Relaxed structures from a DFT study of W substituting for Si at the coincidence interface of tetragonal WSi2(110) with N-terminated TiN(111)

They can include metastable forms and reference structures, such as a clean host or a free molecule. Learned potentials proposed many of the starting structures, and made any amorphous part.

A periodic cell (N36Si51Ti27W27), relaxed in r2SCAN with the first 30 atoms held:
141
Lattice="9.0291 0 0 4.4596 7.8509 0 0.211 0.8546 23.8092" pbc="T T T"
Ti 1.488 0.871 19.346
Ti 7.527 0.857 19.289
Ti 6.018 3.502 19.304
Ti 9.008 3.496 19.255
Ti 4.458 6.132 19.273
Ti 7.488 6.1 19.286
Ti 10.525 6.139 19.298
Ti 4.536 0.872 19.383
Ti 3.003 3.52 19.427
N 1.38 2.684 20.333
N 7.472 7.735 20.333
N 4.603 2.68 20.39
N 3.004 5.223 20.354
N 8.992 5.24 20.44
N 4.514 7.879 20.362
N 10.48 7.886 20.368
N 7.53 2.649 20.507
N 6.009 5.255 20.503
W 7.517 4.397 21.996
Si 5.136 3.008 22.128
Si 9.947 2.996 22.067
Si 9.708 5.662 22.109
Si 7.502 7.181 22.072
Si 7.518 1.8 22.158
Si 5.261 5.669 22.156
W 2.986 4.462 22.406
W 5.163 8.274 22.364
W 9.798 8.267 22.392
Si 12.005 7.001 22.517
Si 2.984 1.752 22.559
Si 8.393 4.162 0.615
W 8.432 1.566 0.74
Si 6.197 2.884 0.678
W 6.155 5.477 0.74
Si 8.416 6.772 0.747
Si 1.66 0.243 0.823
Si 6.186 0.265 0.755
W 3.94 1.57 0.809
Si 1.644 2.892 0.752
Si 3.914 4.169 0.76
W 10.655 5.481 0.818
Si 3.901 6.803 0.794
Si 2.828 0.917 3.036
Si 7.342 0.922 3.005
Si 5.061 2.217 3.04
Si 9.558 2.215 3.018
W 2.795 3.519 3.045
W 7.309 3.525 3.016
Si 5.058 4.838 3.003
Si 9.556 4.831 3.03
Si 7.281 6.128 3.01
Si 11.784 6.129 3.033
W 5.021 7.449 3.044
W 9.536 7.456 3.043
Si 6.207 0.249 5.285
Si 1.692 0.253 5.291
W 3.945 1.567 5.315
W 8.457 1.575 5.304
Si 1.688 2.871 5.316
Si 6.208 2.878 5.288
Si 3.914 4.172 5.298
Si 8.433 4.17 5.297
W 6.184 5.479 5.293
W 10.69 5.479 5.308
Si 3.914 6.799 5.322
Si 8.438 6.804 5.293
Si 7.306 6.175 7.521
W 5.013 7.443 7.513
Si 2.815 0.887 7.625
Si 7.352 0.906 7.577
Si 5.078 2.214 7.569
Si 9.606 2.186 7.607
W 2.809 3.507 7.617
W 7.326 3.519 7.589
Si 5.063 4.844 7.555
Si 9.585 4.824 7.613
Si 11.813 6.129 7.587
W 9.555 7.45 7.563
W 6.212 5.589 9.726
W 8.495 1.523 9.839
Si 3.956 4.195 9.836
Si 8.37 4.249 9.842
Si 8.446 6.775 9.794
Si 4.021 6.879 9.811
Si 10.709 8.059 9.827
W 3.969 1.494 9.851
Si 1.724 2.724 9.918
Si 6.243 2.869 9.859
W 10.689 5.5 9.885
W 6.459 7.987 10.984
Si 5.332 4.908 11.807
W 9.372 3.536 11.983
W 3.043 3.652 12.124
Si 4.417 0.926 12.246
Si 8.142 1.203 12.174
Si 10.451 6.122 12.24
N 10.25 7.798 12.968
N 7.411 7.952 12.969
N 4.472 2.435 13.227
N 7.631 2.56 13.199
N 9.118 5.263 13.152
N 11.855 5.421 13.223
N 1.534 2.593 13.315
N 5.976 5.212 13.341
N 13.397 7.974 13.271
Ti 7.534 4.33 14.263
Ti 5.957 7.041 14.291
Ti 2.92 1.782 14.441
Ti 4.425 4.335 14.386
Ti 6.025 1.803 14.469
Ti 10.547 4.353 14.497
Ti 8.917 6.925 14.455
Ti 12.053 6.962 14.455
Ti 9.106 1.791 14.551
N 4.503 0.859 15.601
N 7.509 0.885 15.622
N 6.005 3.495 15.582
N 8.989 3.537 15.644
N 4.465 6.125 15.585
N 7.456 6.102 15.564
N 10.471 6.144 15.646
N 1.526 0.842 15.652
N 3.017 3.497 15.669
Ti 7.507 2.622 16.843
Ti 6.004 5.247 16.759
Ti 8.962 5.249 16.812
Ti 7.477 7.864 16.836
Ti 1.525 2.622 16.868
Ti 4.492 2.608 16.858
Ti 2.957 5.246 16.86
Ti 4.444 7.886 16.855
Ti 10.49 7.863 16.862
N 5.981 6.97 18.031
N 3.017 1.752 18.099
N 6.017 1.762 18.068
N 9.021 1.76 18.066
N 4.496 4.37 18.055
N 7.478 4.379 18.05
N 10.508 4.379 18.06
N 8.978 6.983 18.051
N 11.999 6.988 18.094

A periodic cell (N36Si51Ti27W27), relaxed in r2SCAN with the first 30 atoms held:
141
Lattice="9.0291 0 0 4.4596 7.8509 0 0.211 0.8546 23.8092" pbc="T T T"
Ti 1.488 0.871 19.346
Ti 7.527 0.857 19.289
Ti 6.018 3.502 19.304
Ti 9.008 3.496 19.255
Ti 4.458 6.132 19.273
Ti 7.488 6.1 19.286
Ti 10.525 6.139 19.298
Ti 4.536 0.872 19.383
Ti 3.003 3.52 19.427
N 1.38 2.684 20.333
N 7.472 7.735 20.333
N 4.603 2.68 20.39
N 3.004 5.223 20.354
N 8.992 5.24 20.44
N 4.514 7.879 20.362
N 10.48 7.886 20.368
N 7.53 2.649 20.507
N 6.009 5.255 20.503
W 7.517 4.397 21.996
Si 5.136 3.008 22.128
Si 9.947 2.996 22.067
Si 9.708 5.662 22.109
Si 7.502 7.181 22.072
Si 7.518 1.8 22.158
Si 5.261 5.669 22.156
W 2.986 4.462 22.406
W 5.163 8.274 22.364
W 9.798 8.267 22.392
Si 12.005 7.001 22.517
Si 2.984 1.752 22.559
Si 8.39 4.159 0.609
W 8.428 1.564 0.737
Si 1.641 2.889 0.749
Si 6.195 2.881 0.674
W 6.152 5.474 0.737
Si 8.412 6.769 0.745
Si 1.656 0.24 0.82
Si 6.183 0.263 0.752
W 3.937 1.568 0.807
Si 3.911 4.166 0.757
W 10.653 5.478 0.815
Si 3.898 6.8 0.792
Si 2.823 0.912 3.034
Si 7.335 0.916 3.002
Si 5.056 2.212 3.035
Si 9.551 2.209 3.01
W 2.788 3.513 3.039
W 7.302 3.519 3.016
Si 5.053 4.832 2.997
Si 9.55 4.826 3.024
Si 7.275 6.122 3.004
Si 11.777 6.123 3.026
W 5.015 7.443 3.039
W 9.53 7.45 3.037
Si 1.683 0.244 5.297
Si 6.2 0.242 5.291
W 3.942 1.56 5.306
W 8.451 1.554 5.296
Si 1.676 2.864 5.298
Si 6.198 2.871 5.287
Si 3.907 4.163 5.291
Si 8.425 4.16 5.292
W 6.17 5.48 5.288
W 10.683 5.474 5.304
Si 3.905 6.787 5.295
Si 8.433 6.796 5.277
Si 5.05 4.82 7.542
Si 7.322 6.14 7.506
W 5.03 7.448 7.549
Si 2.838 0.906 7.58
Si 7.348 0.902 7.576
Si 5.067 2.203 7.599
Si 9.575 2.198 7.603
W 2.796 3.506 7.585
W 7.326 3.506 7.566
Si 9.579 4.82 7.595
Si 11.81 6.128 7.598
W 9.552 7.44 7.563
W 6.156 5.464 9.656
W 8.501 1.554 9.818
Si 3.946 4.185 9.816
Si 8.372 4.274 9.812
Si 6.225 7.97 9.751
Si 10.698 8.083 9.798
W 3.96 1.496 9.891
Si 6.277 2.826 9.893
Si 1.732 2.855 9.892
W 10.678 5.48 9.876
Si 8.449 6.777 9.858
Si 3.929 6.853 9.884
Si 5.333 4.869 11.796
W 1.295 1.006 12.005
W 8.997 3.27 11.989
W 3.05 3.551 12.065
Si 4.414 0.876 12.277
Si 10.413 6.084 12.281
N 10.246 7.752 13.006
N 4.487 2.428 13.229
N 7.588 2.698 13.244
N 9.108 5.241 13.218
N 11.819 5.359 13.212
N 4.548 7.91 13.247
N 7.503 7.983 13.215
N 1.498 2.65 13.287
N 5.964 5.239 13.329
Ti 4.401 4.337 14.335
Ti 7.527 4.437 14.347
Ti 12.151 7.049 14.338
Ti 6.128 1.871 14.356
Ti 6.032 7.001 14.36
Ti 2.995 1.776 14.535
Ti 9.03 1.774 14.465
Ti 10.51 4.377 14.533
Ti 8.906 6.956 14.484
N 4.519 0.89 15.636
N 7.512 0.88 15.584
N 6 3.499 15.583
N 4.469 6.129 15.579
N 7.467 6.116 15.622
N 10.496 6.136 15.627
N 1.51 0.876 15.666
N 3.02 3.52 15.654
N 8.996 3.52 15.664
Ti 7.533 2.613 16.826
Ti 6.011 5.251 16.774
Ti 8.958 5.271 16.848
Ti 4.45 7.903 16.837
Ti 10.497 7.872 16.836
Ti 4.486 2.636 16.873
Ti 1.539 2.651 16.879
Ti 2.975 5.243 16.86
Ti 7.481 7.83 16.864
N 5.973 6.977 18.043
N 3.022 1.763 18.103
N 6.027 1.762 18.061
N 9.022 1.76 18.063
N 4.503 4.376 18.062
N 7.48 4.375 18.057
N 10.516 4.385 18.069
N 8.994 6.995 18.065
N 12.002 7.005 18.085

A slab (N36Si51Ti27W27), relaxed in r2SCAN with the first 30 atoms held:
141
Lattice="9.0291 0 0 4.4596 7.8509 0 0 0 35.81" pbc="T T F"
Ti 9.008 3.496 12.332
Ti 1.488 0.871 12.423
Ti 7.527 0.857 12.367
Ti 6.018 3.502 12.382
Ti 4.458 6.132 12.35
Ti 7.488 6.1 12.364
Ti 10.525 6.139 12.375
Ti 4.536 0.872 12.461
Ti 3.003 3.52 12.505
N 0.054 0.028 13.44
N 6.02 0.035 13.446
N 10.409 2.684 13.41
N 3.004 5.223 13.431
N 7.472 7.735 13.411
N 4.603 2.68 13.467
N 8.992 5.24 13.517
N 7.53 2.649 13.585
N 6.009 5.255 13.58
Si 9.947 2.996 15.145
W 7.517 4.397 15.073
Si 7.518 1.8 15.235
Si 5.136 3.008 15.206
Si 5.261 5.669 15.233
Si 9.708 5.662 15.187
Si 7.502 7.181 15.15
W 0.703 0.423 15.442
W 5.338 0.416 15.47
W 2.986 4.462 15.484
Si 2.984 1.752 15.637
Si 12.005 7.001 15.594
N 0.004 0.006 6.504
N 3.015 0.007 6.503
N 6.024 0.007 6.506
N 1.492 2.623 6.503
N 4.501 2.624 6.509
N 7.509 2.622 6.502
N 2.978 5.24 6.507
N 5.985 5.24 6.502
N 8.997 5.241 6.499
Ti 6.003 1.746 7.249
Ti 9.016 1.747 7.241
Ti 4.481 4.364 7.25
Ti 7.491 4.364 7.228
Ti 10.502 4.364 7.242
Ti 5.968 6.983 7.241
Ti 8.979 6.983 7.241
Ti 11.988 6.981 7.25
Ti 2.996 1.747 7.25
N 1.523 0.889 8.785
N 4.514 0.888 8.792
N 7.529 0.887 8.778
N 2.999 3.492 8.793
N 6.004 3.5 8.792
N 9.022 3.5 8.787
N 4.487 6.113 8.779
N 7.495 6.121 8.787
N 10.5 6.115 8.782
Ti 0.012 0.014 9.908
Ti 3.028 0.015 9.899
Ti 6.038 0.016 9.918
Ti 1.509 2.629 9.9
Ti 4.508 2.627 9.926
Ti 7.519 2.621 9.881
Ti 2.988 5.245 9.919
Ti 5.99 5.25 9.879
Ti 9.018 5.254 9.875
N 6.025 1.76 11.137
N 9.026 1.759 11.118
N 4.503 4.373 11.138
N 7.501 4.371 11.124
N 10.514 4.376 11.126
N 5.984 6.986 11.118
N 8.995 6.986 11.127
N 3.016 1.759 11.155
N 12.002 6.991 11.154
Si 8.594 5.017 17.495
Si 6.388 1.12 17.64
W 8.631 2.42 17.618
Si 6.397 3.738 17.561
Si 10.872 3.746 17.636
Si 4.117 5.024 17.645
W 6.355 6.331 17.619
Si 8.616 7.625 17.632
Si 1.861 1.098 17.708
W 4.142 2.425 17.691
W 10.857 6.336 17.7
Si 13.13 7.657 17.679
W 0.753 0.453 19.922
W 5.267 0.458 19.925
Si 3.018 1.77 19.916
Si 7.532 1.775 19.886
Si 5.255 3.071 19.92
Si 9.748 3.068 19.902
W 2.985 4.372 19.92
W 7.499 4.377 19.896
Si 5.248 5.692 19.885
Si 9.744 5.685 19.905
Si 7.474 6.982 19.892
Si 11.976 6.984 19.913
Si 1.874 1.107 22.172
Si 6.393 1.106 22.178
W 4.13 2.425 22.184
W 8.639 2.42 22.186
Si 6.39 3.729 22.17
Si 10.893 3.727 22.185
Si 4.099 5.026 22.172
Si 8.614 5.026 22.171
W 6.358 6.338 22.166
W 10.874 6.333 22.178
Si 8.62 7.657 22.179
Si 13.121 7.655 22.184
W 5.287 0.447 24.424
W 0.754 0.457 24.419
Si 5.235 5.691 24.431
Si 7.487 7.012 24.405
Si 11.984 7.011 24.445
Si 3.003 1.752 24.459
Si 7.501 1.753 24.537
Si 5.244 3.045 24.457
Si 9.755 3.062 24.461
W 2.964 4.378 24.468
W 7.501 4.381 24.452
Si 9.755 5.696 24.465
W 6.321 6.393 26.594
W 4.166 2.406 26.659
W 8.609 2.417 26.717
Si 6.347 3.68 26.669
Si 4.117 5.077 26.672
Si 8.52 5.201 26.65
W 10.843 6.313 26.712
Si 8.631 7.728 26.675
Si 13.113 7.71 26.708
Si 1.841 1.064 26.755
Si 10.961 3.535 26.803
W 6.389 1.036 27.546
W 9.709 4.572 28.62
Si 5.611 5.279 28.703
W 3.209 4.433 28.832
Si 7.473 3.24 28.878
Si 5.069 2.718 29.076
Si 11.137 6.707 29.172

A slab (N36Si51Ti27W27), relaxed in r2SCAN with the first 30 atoms held:
141
Lattice="9.0291 0 0 4.4596 7.8509 0 0 0 35.81" pbc="T T F"
Ti 9.008 3.496 12.332
Ti 1.488 0.871 12.423
Ti 7.527 0.857 12.367
Ti 6.018 3.502 12.382
Ti 4.458 6.132 12.35
Ti 7.488 6.1 12.364
Ti 10.525 6.139 12.375
Ti 4.536 0.872 12.461
Ti 3.003 3.52 12.505
N 0.054 0.028 13.44
N 6.02 0.035 13.446
N 10.409 2.684 13.41
N 3.004 5.223 13.431
N 7.472 7.735 13.411
N 4.603 2.68 13.467
N 8.992 5.24 13.517
N 7.53 2.649 13.585
N 6.009 5.255 13.58
Si 9.947 2.996 15.145
W 7.517 4.397 15.073
Si 7.518 1.8 15.235
Si 5.136 3.008 15.206
Si 5.261 5.669 15.233
Si 9.708 5.662 15.187
Si 7.502 7.181 15.15
W 0.703 0.423 15.442
W 5.338 0.416 15.47
W 2.986 4.462 15.484
Si 2.984 1.752 15.637
Si 12.005 7.001 15.594
N 0.004 0.006 6.505
N 3.015 0.007 6.503
N 6.024 0.007 6.507
N 1.492 2.623 6.504
N 4.501 2.624 6.509
N 7.509 2.622 6.502
N 2.978 5.239 6.508
N 5.985 5.24 6.502
N 8.997 5.241 6.5
Ti 6.004 1.746 7.249
Ti 9.016 1.747 7.242
Ti 7.492 4.364 7.228
Ti 10.502 4.364 7.243
Ti 5.968 6.983 7.241
Ti 8.979 6.983 7.242
Ti 2.996 1.747 7.251
Ti 4.481 4.364 7.25
Ti 11.988 6.981 7.25
N 1.523 0.889 8.785
N 4.514 0.888 8.792
N 7.529 0.887 8.779
N 2.999 3.492 8.793
N 6.004 3.5 8.793
N 9.022 3.5 8.787
N 4.487 6.113 8.779
N 7.495 6.121 8.787
N 10.5 6.115 8.782
Ti 0.012 0.014 9.908
Ti 3.028 0.015 9.899
Ti 6.038 0.016 9.918
Ti 1.509 2.629 9.9
Ti 4.508 2.627 9.926
Ti 7.519 2.622 9.881
Ti 2.988 5.245 9.92
Ti 5.99 5.25 9.88
Ti 9.018 5.254 9.875
N 6.025 1.76 11.137
N 9.027 1.759 11.118
N 4.503 4.373 11.138
N 7.501 4.371 11.124
N 10.514 4.376 11.126
N 5.984 6.986 11.118
N 8.995 6.986 11.127
N 3.016 1.759 11.156
N 12.002 6.991 11.154
Si 8.592 5.018 17.496
Si 6.385 1.121 17.64
W 8.63 2.421 17.615
Si 6.395 3.739 17.564
Si 10.87 3.748 17.635
Si 4.115 5.025 17.645
W 6.353 6.333 17.617
Si 8.614 7.626 17.631
Si 1.86 1.099 17.709
W 4.139 2.426 17.69
W 10.854 6.337 17.699
Si 13.128 7.658 17.679
W 0.748 0.454 19.92
W 5.262 0.458 19.92
Si 3.016 1.773 19.921
Si 7.525 1.776 19.885
Si 5.252 3.074 19.92
Si 9.744 3.071 19.896
W 2.981 4.375 19.918
W 7.495 4.38 19.894
Si 5.246 5.693 19.886
Si 9.739 5.686 19.908
Si 7.468 6.982 19.892
Si 11.97 6.985 19.914
Si 1.868 1.106 22.174
Si 6.381 1.109 22.174
W 4.125 2.427 22.185
W 8.633 2.422 22.171
Si 6.382 3.732 22.18
Si 10.888 3.729 22.17
Si 4.098 5.027 22.17
Si 8.605 5.027 22.194
W 6.353 6.34 22.165
W 10.867 6.336 22.184
Si 8.609 7.655 22.167
Si 13.116 7.654 22.179
W 0.743 0.459 24.413
W 5.256 0.45 24.416
Si 3.002 1.76 24.431
Si 9.749 3.057 24.447
Si 5.242 5.691 24.435
Si 7.479 7.013 24.43
Si 7.502 1.767 24.465
Si 5.279 3.085 24.522
W 2.962 4.374 24.453
W 7.499 4.379 24.456
Si 9.743 5.692 24.491
Si 11.978 7.001 24.459
Si 4.109 5.077 26.631
W 6.295 6.401 26.613
Si 6.393 1.048 26.715
W 4.186 2.41 26.684
W 8.659 2.37 26.671
Si 10.947 3.544 26.691
Si 8.506 5.195 26.696
Si 13.114 7.7 26.74
Si 1.834 1.055 26.753
W 10.835 6.343 26.759
Si 8.62 7.726 26.756
W 6.386 3.744 27.233
W 9.596 4.226 28.597
W 3.3 4.138 28.735
Si 5.314 5.555 28.761
Si 7.688 2.681 29.16
Si 10.952 6.147 29.299
Si 5.359 2.877 29.382

A slab (N36Si51Ti27W27), relaxed in r2SCAN with the first 30 atoms held:
141
Lattice="9.0291 0 0 4.4596 7.8509 0 0 0 35.81" pbc="T T F"
Ti 9.008 3.496 12.332
Ti 1.488 0.871 12.423
Ti 7.527 0.857 12.367
Ti 6.018 3.502 12.382
Ti 4.458 6.132 12.35
Ti 7.488 6.1 12.364
Ti 10.525 6.139 12.375
Ti 4.536 0.872 12.461
Ti 3.003 3.52 12.505
N 0.054 0.028 13.44
N 6.02 0.035 13.446
N 10.409 2.684 13.41
N 3.004 5.223 13.431
N 7.472 7.735 13.411
N 4.603 2.68 13.467
N 8.992 5.24 13.517
N 7.53 2.649 13.585
N 6.009 5.255 13.58
Si 9.947 2.996 15.145
W 7.517 4.397 15.073
Si 7.518 1.8 15.235
Si 5.136 3.008 15.206
Si 5.261 5.669 15.233
Si 9.708 5.662 15.187
Si 7.502 7.181 15.15
W 0.703 0.423 15.442
W 5.338 0.416 15.47
W 2.986 4.462 15.484
Si 2.984 1.752 15.637
Si 12.005 7.001 15.594
N 0.004 0.006 6.504
N 3.015 0.007 6.503
N 6.024 0.007 6.507
N 1.492 2.623 6.503
N 4.501 2.624 6.509
N 7.509 2.622 6.502
N 2.978 5.239 6.507
N 5.985 5.24 6.502
N 8.997 5.24 6.5
Ti 6.004 1.746 7.249
Ti 9.016 1.747 7.241
Ti 4.481 4.364 7.25
Ti 7.492 4.364 7.228
Ti 10.502 4.364 7.243
Ti 5.968 6.983 7.241
Ti 8.979 6.983 7.241
Ti 11.988 6.981 7.25
Ti 2.996 1.747 7.251
N 1.523 0.889 8.785
N 4.514 0.888 8.792
N 7.529 0.887 8.778
N 2.999 3.492 8.793
N 6.004 3.5 8.792
N 9.022 3.5 8.787
N 4.487 6.113 8.779
N 7.495 6.121 8.787
N 10.5 6.115 8.782
Ti 0.012 0.014 9.908
Ti 3.028 0.015 9.899
Ti 6.038 0.016 9.918
Ti 1.509 2.629 9.9
Ti 4.508 2.627 9.926
Ti 7.519 2.622 9.881
Ti 2.988 5.245 9.92
Ti 5.99 5.25 9.88
Ti 9.018 5.254 9.875
N 6.025 1.76 11.137
N 9.027 1.759 11.118
N 4.503 4.373 11.137
N 7.501 4.371 11.124
N 10.514 4.376 11.126
N 5.984 6.986 11.118
N 8.995 6.986 11.127
N 3.016 1.759 11.155
N 12.002 6.991 11.154
Si 8.594 5.016 17.493
Si 6.386 1.119 17.64
W 8.63 2.419 17.618
Si 6.396 3.737 17.562
Si 10.871 3.746 17.636
Si 4.115 5.023 17.645
W 6.354 6.33 17.62
Si 8.615 7.624 17.632
Si 1.86 1.097 17.708
W 4.141 2.424 17.691
W 10.856 6.335 17.701
Si 13.129 7.656 17.679
W 0.75 0.45 19.925
W 5.262 0.455 19.924
Si 3.015 1.768 19.919
Si 7.528 1.772 19.884
Si 5.252 3.07 19.919
Si 9.746 3.067 19.894
W 2.983 4.371 19.921
W 7.498 4.375 19.897
Si 5.247 5.69 19.886
Si 9.743 5.684 19.909
Si 7.47 6.979 19.891
Si 11.974 6.982 19.912
Si 1.867 1.098 22.191
Si 6.388 1.099 22.174
W 4.127 2.421 22.19
W 8.636 2.416 22.179
Si 6.388 3.729 22.163
Si 10.892 3.725 22.168
Si 4.098 5.028 22.175
Si 8.61 5.022 22.18
W 6.356 6.331 22.173
W 10.87 6.333 22.186
Si 8.609 7.65 22.167
Si 13.119 7.648 22.183
W 0.752 0.442 24.423
W 5.269 0.444 24.428
Si 3 1.741 24.444
Si 9.759 3.053 24.447
Si 5.244 5.694 24.441
Si 9.751 5.683 24.446
Si 7.472 6.999 24.438
Si 7.53 1.745 24.468
Si 5.26 3.061 24.459
W 2.976 4.371 24.462
W 7.516 4.381 24.461
Si 12.014 7.019 24.496
Si 4.123 5.075 26.627
Si 1.794 1.029 26.727
Si 6.395 1.057 26.709
W 4.176 2.367 26.68
W 8.658 2.391 26.66
Si 10.957 3.508 26.697
Si 8.479 5.165 26.726
W 10.87 6.305 26.709
W 6.278 6.355 26.656
Si 8.612 7.678 26.715
Si 6.378 3.744 26.801
W 13.01 7.651 27.44
W 9.9 4.583 28.599
Si 7.733 3.212 28.843
W 3.377 4.036 28.76
Si 5.128 5.782 28.9
Si 5.431 2.74 28.988
Si 11.643 6.437 29.243

A slab (N36Si51Ti27W27), relaxed in r2SCAN with the first 30 atoms held:
141
Lattice="9.0291 0 0 4.4596 7.8509 0 0 0 35.81" pbc="T T F"
Ti 9.008 3.496 12.332
Ti 1.488 0.871 12.423
Ti 7.527 0.857 12.367
Ti 6.018 3.502 12.382
Ti 4.458 6.132 12.35
Ti 7.488 6.1 12.364
Ti 10.525 6.139 12.375
Ti 4.536 0.872 12.461
Ti 3.003 3.52 12.505
N 0.054 0.028 13.44
N 6.02 0.035 13.446
N 10.409 2.684 13.41
N 3.004 5.223 13.431
N 7.472 7.735 13.411
N 4.603 2.68 13.467
N 8.992 5.24 13.517
N 7.53 2.649 13.585
N 6.009 5.255 13.58
Si 9.947 2.996 15.145
W 7.517 4.397 15.073
Si 7.518 1.8 15.235
Si 5.136 3.008 15.206
Si 5.261 5.669 15.233
Si 9.708 5.662 15.187
Si 7.502 7.181 15.15
W 0.703 0.423 15.442
W 5.338 0.416 15.47
W 2.986 4.462 15.484
Si 2.984 1.752 15.637
Si 12.005 7.001 15.594
W 7.531 0.883 5.527
N 6.087 0.029 6.301
N 8.983 0.027 6.295
N 7.516 2.573 6.291
N 4.533 2.603 6.525
N 10.497 2.602 6.521
N 5.995 5.242 6.479
N 8.997 5.245 6.479
N 12.012 5.259 6.525
N 7.481 7.846 6.48
Ti 2.998 1.736 7.257
Ti 4.5 4.362 7.264
Ti 7.495 4.367 7.25
Ti 10.488 4.362 7.255
Ti 5.986 6.976 7.269
Ti 8.97 6.976 7.281
Ti 5.903 1.811 7.536
Ti 9.126 1.804 7.542
Ti 11.999 6.833 7.529
N 1.523 0.875 8.732
N 4.513 0.873 8.739
N 6.012 3.503 8.732
N 9.016 3.504 8.729
N 4.49 6.114 8.724
N 7.495 6.118 8.707
N 10.498 6.115 8.728
N 7.528 0.881 8.778
N 3.002 3.488 8.786
Ti 3.024 0.044 9.883
Ti 1.518 2.629 9.928
Ti 4.498 2.625 9.947
Ti 2.985 5.234 9.945
Ti 5.981 5.23 9.865
Ti 9.025 5.23 9.866
Ti 6.061 0.021 9.973
Ti 9.019 0.021 9.962
Ti 7.518 2.608 9.951
N 9.036 1.763 11.134
N 4.508 4.371 11.149
N 7.498 4.382 11.117
N 10.511 4.375 11.139
N 5.993 6.979 11.109
N 8.985 6.982 11.119
N 3.016 1.757 11.17
N 6.015 1.768 11.153
N 12.002 6.977 11.17
Si 8.595 5.018 17.498
Si 6.389 1.122 17.64
W 8.633 2.422 17.613
Si 6.397 3.739 17.56
Si 10.871 3.747 17.635
Si 4.118 5.025 17.644
W 6.355 6.333 17.615
Si 8.615 7.626 17.632
Si 1.863 1.099 17.709
W 4.143 2.426 17.69
W 10.856 6.336 17.698
Si 13.13 7.658 17.68
W 0.751 0.454 19.917
W 5.266 0.459 19.916
Si 3.017 1.77 19.919
Si 7.53 1.776 19.886
Si 5.258 3.074 19.921
Si 9.749 3.07 19.9
W 2.986 4.375 19.913
W 7.501 4.379 19.89
Si 5.248 5.694 19.886
Si 9.744 5.687 19.912
Si 7.474 6.984 19.893
Si 11.977 6.986 19.916
Si 1.873 1.103 22.177
Si 6.397 1.108 22.174
W 4.13 2.427 22.172
W 8.637 2.418 22.172
Si 6.389 3.73 22.177
Si 10.894 3.729 22.175
Si 4.104 5.033 22.172
Si 8.615 5.029 22.183
W 6.358 6.338 22.152
W 10.874 6.335 22.174
Si 8.616 7.654 22.185
Si 13.116 7.651 22.194
W 0.755 0.444 24.404
W 5.26 0.439 24.377
Si 3.001 1.746 24.443
Si 9.75 3.053 24.43
W 2.986 4.378 24.432
W 7.509 4.38 24.442
Si 5.247 5.685 24.429
Si 7.497 7.007 24.432
Si 5.252 3.035 24.475
Si 9.759 5.692 24.487
Si 11.976 7.028 24.516
Si 7.501 1.74 24.559
Si 10.924 3.598 26.631
W 6.342 6.365 26.59
Si 1.866 1.002 26.706
W 4.069 2.446 26.702
W 8.74 2.434 26.673
Si 6.424 3.431 26.666
Si 4.138 5.14 26.654
Si 8.534 5.197 26.681
Si 8.723 7.75 26.701
W 10.887 6.249 26.772
Si 13.103 7.746 26.784
W 9.703 4.356 28.616
Si 5.703 5.046 28.573
W 3.268 4.076 28.697
Si 7.576 3.028 28.86
Si 5.301 2.601 28.957
Si 11.19 6.249 29.242
